Relaxed crystal structures

LiH2AsO4 (P42cm), relaxed in r2SCAN+rVV10:
{"group": "P4_2cm", "cell": {"a": 4.38, "c": 8.787}, "sites": [["Li", "2a", 0, 0, 0], ["H", "4d", 0.2922, 0.2922, 0.2337], ["As", "2b", 0.5, 0.5, 0.0014], ["O", "4d", 0.2739, 0.2739, 0.1153], ["O", "4d", 0.2763, 0.2763, 0.3969]]}

HAsO3 (Cm), relaxed in r2SCAN+rVV10:
{"group": "Cm", "cell": {"a": 4.886, "b": 8.412, "c": 5.061, "beta": 113.69}, "sites": [["As", "4b", 0.992, 0.3415, 0.983], ["O", "2a", 0.47, 0, 0.2122], ["O", "2a", 0.5279, 0, 0.7661], ["O", "4b", 0.9146, 0.1841, 0.216], ["O", "4b", 0.098, 0.1939, 0.7798], ["H", "4b", 0.9844, 0.1946, 0.4319]]}

SbH2AsO6 (P1), relaxed in r2SCAN+rVV10:
{"group": "P1", "cell": {"a": 5.103, "b": 5.167, "c": 4.855, "alpha": 70.11, "beta": 107.23, "gamma": 120.83}, "sites": [["As", "1a", 0.3335, 0.683, 0.983], ["Sb", "1a", 0.6555, 0.3094, 1.0204], ["O", "1a", 0.3883, 0.8969, 0.2373], ["O", "1a", 0.5854, 1.0385, 0.7742], ["O", "1a", 0.0606, 0.3149, 0.2596], ["O", "1a", 0.6622, 0.5733, 0.2474], ["O", "1a", 0.3278, 0.4308, 0.8021], ["O", "1a", 0.9701, 0.6606, 0.779], ["H", "1a", 0.1272, 0.3436, 0.4666], ["H", "1a", 0.8096, 0.6532, 0.4218]]}

KH2AsO4 (I4cm), relaxed in r2SCAN+rVV10:
{"group": "I4cm", "cell": {"a": 6.952, "c": 8.913}, "sites": [["K", "4a", 0, 0, 0.99], ["As", "4b", 0.5, 0, 0.0021], ["O", "8c", 0.1412, 0.6412, 0.1173], ["O", "8c", 0.14, 0.64, 0.3972], ["H", "8c", 0.1258, 0.6258, 0.2325]]}

H3AsO4 (P1), no spin, relaxed in r2SCAN+rVV10:
{"group": "P1", "cell": {"a": 4.901, "b": 4.886, "c": 6.915, "alpha": 78.23, "beta": 88.11, "gamma": 120.15}, "sites": [["As", "1a", 0.341, 0.684, 0.989], ["As", "1a", 0.6645, 0.3294, 0.9943], ["O", "1a", 0.352, 0.9386, 0.1505], ["O", "1a", 0.6642, 0.0709, 0.8387], ["O", "1a", -0.0247, 0.3083, 0.1527], ["O", "1a", 0.5896, 0.5587, 0.1525], ["O", "1a", 0.4264, 0.4518, 0.8499], ["O", "1a", 0.0356, 0.6762, 0.8512], ["O", "1a", 1.0769, 0.3177, 0.5085], ["O", "1a", 0.7769, 0.6677, 0.469], ["H", "1a", 0.9742, 0.2751, 0.3046], ["H", "1a", 0.6723, 0.6161, 0.2852], ["H", "1a", 0.2321, 0.2531, 0.53], ["H", "1a", 0.9193, 0.1992, 0.6334], ["H", "1a", 0.9611, 0.6481, 0.4923], ["H", "1a", 0.6522, 0.6155, 0.5988]]}

H3AsO4 (P1), no spin, relaxed in r2SCAN+rVV10:
{"group": "P1", "cell": {"a": 4.891, "b": 4.896, "c": 7.134, "alpha": 92.13, "beta": 77.18, "gamma": 120.83}, "sites": [["As", "1a", 0.344, 0.687, 0.989], ["As", "1a", 0.6958, 0.3711, 0.9894], ["O", "1a", 0.3567, 1.0089, 0.1219], ["O", "1a", 0.7173, 0.0392, 0.8278], ["O", "1a", 0.9598, 0.3811, 0.1358], ["O", "1a", 0.5862, 0.6304, 0.1216], ["O", "1a", 0.4554, 0.4145, 0.8351], ["O", "1a", 0.0849, 0.6608, 0.8336], ["O", "1a", 0.7817, -0.0196, 0.4405], ["O", "1a", 0.3991, 0.264, 0.5087], ["H", "1a", 0.867, 0.106, 0.3134], ["H", "1a", 0.1819, 0.1433, 0.4798], ["H", "1a", 0.6771, 0.758, 0.4113], ["H", "1a", 0.7326, 0.0405, 0.6876], ["H", "1a", 0.4997, 0.1359, 0.4702], ["H", "1a", 0.4084, 0.331, 0.6999]]}

H3AsO4 (P1), no spin, relaxed in r2SCAN+rVV10:
{"group": "P1", "cell": {"a": 4.885, "b": 4.861, "c": 7.644, "alpha": 109.34, "beta": 87.25, "gamma": 120.32}, "sites": [["As", "1a", 0.322, 0.678, 0], ["As", "1a", 0.6857, 0.3246, 0.001], ["O", "1a", 0.4278, 0.1055, 0.1451], ["O", "1a", 0.5857, 0.8962, 0.8547], ["O", "1a", 1.051, 0.4792, 0.1465], ["O", "1a", 0.6727, 0.7279, 0.1428], ["O", "1a", 0.3441, 0.2864, 0.8682], ["O", "1a", -0.0419, 0.5231, 0.8542], ["O", "1a", 0.5496, 0.6659, 0.482], ["O", "1a", 0.209, 0.0082, 0.5217], ["H", "1a", 0.6297, 0.7342, 0.2712], ["H", "1a", 0.2915, 0.171, 0.7223], ["H", "1a", 0.5636, 0.7464, 0.6206], ["H", "1a", 0.4296, 0.4171, 0.4393], ["H", "1a", 0.9745, 0.8616, 0.4933], ["H", "1a", 0.2895, 0.8542, 0.4723]]}

H3AsO4 (P1), no spin, relaxed in r2SCAN+rVV10:
{"group": "P1", "cell": {"a": 4.841, "b": 4.922, "c": 7.272, "alpha": 99.54, "beta": 77.33, "gamma": 120.67}, "sites": [["As", "1a", 0.341, 0.683, 0.989], ["As", "1a", 0.6948, 0.365, 0.9909], ["O", "1a", 0.3704, 0.0371, 0.1173], ["O", "1a", 0.6978, 0.9916, 0.832], ["O", "1a", 0.979, 0.4177, 0.134], ["O", "1a", 0.603, 0.6602, 0.121], ["O", "1a", 0.4199, 0.3576, 0.8427], ["O", "1a", 0.0594, 0.6131, 0.8347], ["O", "1a", 0.8639, -0.0002, 0.4341], ["O", "1a", 0.5454, 0.3583, 0.4953], ["H", "1a", 0.815, 0.9303, 0.3045], ["H", "1a", 0.6793, 0.2574, 0.4475], ["H", "1a", 0.1011, 0.1178, 0.4196], ["H", "1a", 0.7166, 0.9771, 0.694], ["H", "1a", 0.6803, 0.5776, 0.4587], ["H", "1a", 0.4795, 0.3611, 0.6949]]}

HAsO3 (Cc), relaxed in r2SCAN+rVV10:
{"group": "Cc", "cell": {"a": 4.89, "b": 8.404, "c": 9.623, "beta": 109.09}, "sites": [["As", "4a", 0.507, 0.8937, 0.9914], ["As", "4a", 0.4928, 0.2356, 0.9924], ["O", "4a", 0.268, 0.2564, 0.1057], ["O", "4a", 0.7416, 0.8802, 0.88], ["O", "4a", 0.2631, 0.8866, 0.1101], ["O", "4a", 0.7099, 0.0686, 0.112], ["O", "4a", 0.3205, 0.0639, 0.8859], ["O", "4a", 0.7395, 0.2555, 0.8924], ["H", "4a", 0.2918, 0.9151, 0.2161], ["H", "4a", 0.7262, 0.074, 0.2199]]}
